Relaxed surfaces of NC4Ti5 (I4/m)

Miller indices refer to the conventional cell with roughly a = 6.8 Å, c = 4.3 Å. A slab's termination, or an adsorbate's site, needn't be the most stable one. Unless it was free, the lattice is the bulk crystal's, which may come from another functional.

A (310) slab (16 C, 4 N and 20 Ti atoms), relaxed in r2SCAN:
40
Lattice="4.3053 0 0 2.1527 10.7691 0 0 0 21.1759" pbc="T T F"
C 2.153 0.008 7.341
C 4.305 2.163 7.321
C 4.305 6.444 7.321
C 2.153 8.611 7.324
Ti 2.153 2.174 7.443
N 2.153 4.31 7.373
Ti 2.153 6.441 7.447
Ti 4.305 8.611 7.427
Ti 0 -0.001 7.461
Ti 4.305 4.312 7.457
N 0 0.002 9.487
C 2.153 2.147 9.494
Ti 4.305 2.158 9.529
Ti 2.153 4.312 9.535
C 4.305 4.308 9.5
C 2.153 6.463 9.509
Ti 4.305 6.465 9.537
Ti 2.153 8.607 9.523
C 4.305 8.62 9.503
Ti 4.305 10.767 9.517
Ti 2.153 2.149 11.641
Ti 4.305 4.304 11.647
Ti 2.153 10.766 11.639
C 4.305 2.154 11.676
C 2.153 4.314 11.682
Ti 2.153 6.464 11.658
N 4.305 6.46 11.689
C 2.153 8.611 11.673
Ti 4.305 8.624 11.653
C 4.305 10.767 11.667
Ti 2.153 0.02 13.729
Ti 4.305 2.15 13.719
Ti 2.153 4.287 13.732
Ti 4.305 6.462 13.714
Ti 2.153 8.62 13.749
N 2.153 2.151 13.803
C 2.153 6.453 13.835
C 4.305 0.017 13.855
C 4.305 4.298 13.855
C 4.305 8.62 13.851

A (310) slab with H added as an adsorbate (32 C, 1 H, 8 N and 40 Ti atoms), relaxed in r2SCAN with the first 40 atoms held:
81
Lattice="8.6107 0 0 2.1527 10.7691 0 0 0 21.1759" pbc="T T F"
C 2.153 0.008 6.091
C 6.458 0.008 6.091
C 4.305 2.163 6.071
C 8.611 2.163 6.071
N 2.153 4.31 6.123
N 6.458 4.31 6.123
C 4.305 6.444 6.071
C 8.611 6.444 6.071
C 2.153 8.611 6.074
C 6.458 8.611 6.074
Ti 0 -0.001 6.211
Ti 4.305 -0.001 6.211
Ti 2.153 2.174 6.193
Ti 6.458 2.174 6.193
Ti 4.305 4.312 6.207
Ti 8.611 4.312 6.207
Ti 2.153 6.441 6.197
Ti 6.458 6.441 6.197
Ti 4.305 8.611 6.177
Ti 8.611 8.611 6.177
N 0 0.002 8.237
N 4.305 0.002 8.237
C 2.153 2.147 8.244
C 6.458 2.147 8.244
Ti 4.305 2.158 8.279
Ti 8.611 2.158 8.279
Ti 2.153 4.312 8.285
C 4.305 4.308 8.25
Ti 6.458 4.312 8.285
C 8.611 4.308 8.25
C 2.153 6.463 8.259
Ti 4.305 6.465 8.287
C 6.458 6.463 8.259
Ti 8.611 6.465 8.287
Ti 2.153 8.607 8.273
C 4.305 8.62 8.253
Ti 6.458 8.607 8.273
C 8.611 8.62 8.253
Ti 4.305 10.767 8.267
Ti 8.611 10.767 8.267
Ti -0.001 0 10.368
C 2.154 -0.001 10.424
C 6.456 -0.001 10.425
Ti 2.15 2.152 10.387
C 4.305 2.155 10.435
Ti 6.46 2.152 10.387
C 8.611 2.158 10.422
C 2.152 4.316 10.429
Ti 4.305 4.309 10.385
C 6.459 4.317 10.43
Ti 8.612 4.305 10.388
Ti 2.153 6.462 10.4
N 4.304 6.457 10.436
Ti 6.459 6.456 10.395
N 8.612 6.458 10.435
C 2.153 8.608 10.419
Ti 4.302 8.621 10.399
C 6.458 8.611 10.429
Ti 8.615 8.623 10.399
Ti 6.457 10.765 10.385
Ti 2.104 0.021 12.462
Ti 6.506 0.022 12.464
Ti 4.305 2.207 12.456
Ti 8.611 2.163 12.461
Ti 2.148 4.292 12.476
Ti 6.465 4.29 12.476
Ti 4.302 6.459 12.459
Ti 8.616 6.457 12.458
Ti 2.153 8.61 12.493
Ti 6.459 8.573 12.484
C 8.612 0.018 12.615
N 2.147 2.163 12.552
N 6.468 2.164 12.552
C 4.306 4.302 12.607
C 8.612 4.304 12.601
C 2.153 6.453 12.585
C 6.459 6.457 12.585
C 4.299 8.613 12.592
C 8.619 8.613 12.59
C 4.309 0.025 12.686
H 6.385 10.621 13.788

A (001) slab (16 C, 4 N and 20 Ti atoms), relaxed in r2SCAN:
40
Lattice="6.811 0 0 0 6.811 0 0 0 21.158" pbc="T T F"
C 2.728 1.361 7.318
C 5.45 2.728 7.318
C 1.361 4.083 7.318
C 4.083 5.45 7.318
N 0 0 7.37
Ti 4.777 0.678 7.435
Ti 0.678 2.034 7.435
Ti 6.133 4.777 7.435
Ti 2.034 6.133 7.435
Ti 3.406 3.406 7.455
Ti 0 0 9.523
C 4.772 0.681 9.492
Ti 2.722 1.36 9.518
C 0.681 2.039 9.492
Ti 5.451 2.722 9.518
N 3.406 3.406 9.481
Ti 1.36 4.089 9.518
C 6.13 4.772 9.492
Ti 4.089 5.451 9.518
C 2.039 6.13 9.492
Ti 4.766 0.684 11.64
Ti 0.684 2.045 11.64
Ti 3.406 3.406 11.635
Ti 6.127 4.766 11.64
Ti 2.045 6.127 11.64
N 0 0 11.677
C 2.725 1.366 11.666
C 5.445 2.725 11.666
C 1.366 4.086 11.666
C 4.086 5.445 11.666
Ti 0 0 13.703
Ti 2.728 1.371 13.723
Ti 5.44 2.728 13.723
Ti 1.371 4.083 13.723
Ti 4.083 5.44 13.723
C 4.767 0.677 13.84
C 0.677 2.044 13.84
N 3.406 3.406 13.788
C 6.134 4.767 13.84
C 2.044 6.134 13.84

A (001) slab with H added as an adsorbate (16 C, 1 H, 4 N and 20 Ti atoms), relaxed in r2SCAN with the first 20 atoms held:
41
Lattice="6.811 0 0 0 6.811 0 0 0 21.158" pbc="T T F"
N 0 0 6.12
C 2.728 1.361 6.068
C 5.45 2.728 6.068
C 1.361 4.083 6.068
C 4.083 5.45 6.068
Ti 4.777 0.678 6.185
Ti 0.678 2.034 6.185
Ti 3.406 3.406 6.205
Ti 6.133 4.777 6.185
Ti 2.034 6.133 6.185
C 4.772 0.681 8.242
C 0.681 2.039 8.242
N 3.406 3.406 8.231
C 6.13 4.772 8.242
C 2.039 6.13 8.242
Ti 0 0 8.273
Ti 2.722 1.36 8.268
Ti 5.451 2.722 8.268
Ti 1.36 4.089 8.268
Ti 4.089 5.451 8.268
N 6.81 0.003 10.431
Ti 4.769 0.681 10.375
C 2.723 1.364 10.421
Ti 0.687 2.047 10.387
C 5.45 2.725 10.422
Ti 3.404 3.409 10.368
C 1.367 4.084 10.422
Ti 6.125 4.76 10.376
C 4.087 5.445 10.409
Ti 2.049 6.129 10.374
Ti 6.792 6.769 12.429
Ti 2.768 1.352 12.453
Ti 5.395 2.748 12.454
N 3.417 3.413 12.541
Ti 1.388 4.13 12.457
Ti 4.083 5.441 12.46
C 4.755 0.68 12.583
C 6.129 4.783 12.583
C 2.045 6.128 12.591
C 0.673 2.058 12.665
H 0.791 1.839 13.757
